Relaxed structures from a DFT study of these cases:
- solid W(C4H7)(C5H5)(CO)2 (C4H7 has SMILES C=C([CH2-])C); molecular crystal, 4 formula units per primitive cell, hypothetical packing copied from the Cr analogue
- gaseous W(C4H7)(C5H5)(CO)2 (C4H7 has SMILES C=C([CH2-])C); 4 formula units per primitive cell, hypothetical packing copied from the Cr analogue

They can include metastable forms, forms that only their symmetry keeps from distorting, and reference structures, such as a clean host or a free molecule. Many lattices were held, and may come from another functional.

The crystal (W(C4H7)(C5H5)(CO)2), relaxed in rev-vdW-DF2 with the lattice free:
{"group": "P2_1/c", "cell": {"a": 7.637, "b": 9.322, "c": 14.647, "beta": 93.79}, "sites": [["C", "4e", 0.0012, 0.1979, 0.8941], ["C", "4e", 0.0176, 0.2222, 0.7989], ["C", "4e", 0.1202, 0.0856, 0.9228], ["C", "4e", 0.1465, 0.1253, 0.7685], ["C", "4e", 0.2103, 0.0405, 0.8449], ["C", "4e", 0.2545, 0.0962, 0.4844], ["C", "4e", 0.2996, 0.0898, 0.1754], ["C", "4e", 0.3296, 0.5152, 0.8376], ["C", "4e", 0.3865, 0.0832, 0.2709], ["C", "4e", 0.4667, 0.6717, 0.2011], ["C", "4e", 0.4963, 0.2227, 0.9599], ["H", "4e", 0.0548, 0.6982, 0.2428], ["H", "4e", 0.0873, 0.7455, 0.063], ["H", "4e", 0.1398, 0.0406, 0.9911], ["H", "4e", 0.1575, 0.069, 0.1741], ["H", "4e", 0.1872, 0.1155, 0.6989], ["H", "4e", 0.2107, 0.5778, 0.8205], ["H", "4e", 0.3071, 0.5449, 0.3445], ["H", "4e", 0.3221, 0.1935, 0.1422], ["H", "4e", 0.3579, 0.0059, 0.1336], ["H", "4e", 0.3595, 0.6276, 0.1568], ["H", "4e", 0.4261, 0.5676, 0.8849], ["H", "4e", 0.4301, 0.7436, 0.748], ["O", "4e", 0.2242, 0.0224, 0.5471], ["O", "4e", 0.3813, 0.6856, 0.4919], ["W", "4e", 0.2915, 0.2233, 0.3822]]}

A free molecule (11 C, 12 H, 2 O and 1 W atoms), relaxed in rev-vdW-DF2:
26
pbc="F F F"
H 2.493 -2.579 0.109
H 2.389 -1.084 1.059
H 2.54 -1.013 -0.724
H 0.18 -1.664 2.115
H -1.13 -2.442 1.088
H -0.915 -2.341 -1.451
H 0.545 -1.493 -2.178
H -0.562 2.218 2.242
H -1.814 2.997 -0.035
H 1.819 1.147 1.558
H -0.192 2.391 -2.123
H 2.047 1.253 -1.135
O -2.832 -0.224 -2.293
O -3.176 -0.384 1.759
C -2.03 -0.088 -1.442
C -2.243 -0.187 1.069
C 2.08 -1.556 0.115
C -0.272 -1.768 1.124
C -0.067 -1.673 -1.289
C -0.182 2.1 1.23
C -0.846 2.508 0.028
C 1.076 1.542 0.868
C 0.013 2.191 -1.074
C 1.197 1.598 -0.551
C 0.58 -1.645 -0.016
W -0.697 0.198 -0.051

A free molecule (11 C, 12 H, 2 O and 1 W atoms), relaxed in rev-vdW-DF2:
26
pbc="F F F"
H 2.671 0.46 -2.401
H 2.53 -0.778 -1.136
H 2.625 0.959 -0.698
H 0.375 -1.734 -2.032
H -0.898 -0.586 -2.692
H -0.763 1.879 -2.07
H 0.604 2.441 -0.978
H 0.618 -2.598 1.185
H -1.725 -1.885 2.333
H 2.219 -0.411 1.146
H -1.582 0.722 2.991
H 0.851 1.649 2.257
O -2.834 2.268 -0.006
O -3.051 -1.691 -1.005
C -2.028 1.411 0.027
C -2.162 -1.039 -0.592
C 2.215 0.237 -1.421
C -0.095 -0.748 -1.969
C 0.033 1.596 -1.378
C 0.359 -1.605 1.543
C -0.871 -1.232 2.166
C 1.197 -0.447 1.51
C -0.796 0.143 2.513
C 0.482 0.637 2.108
C 0.717 0.353 -1.554
W -0.69 -0.001 0.152
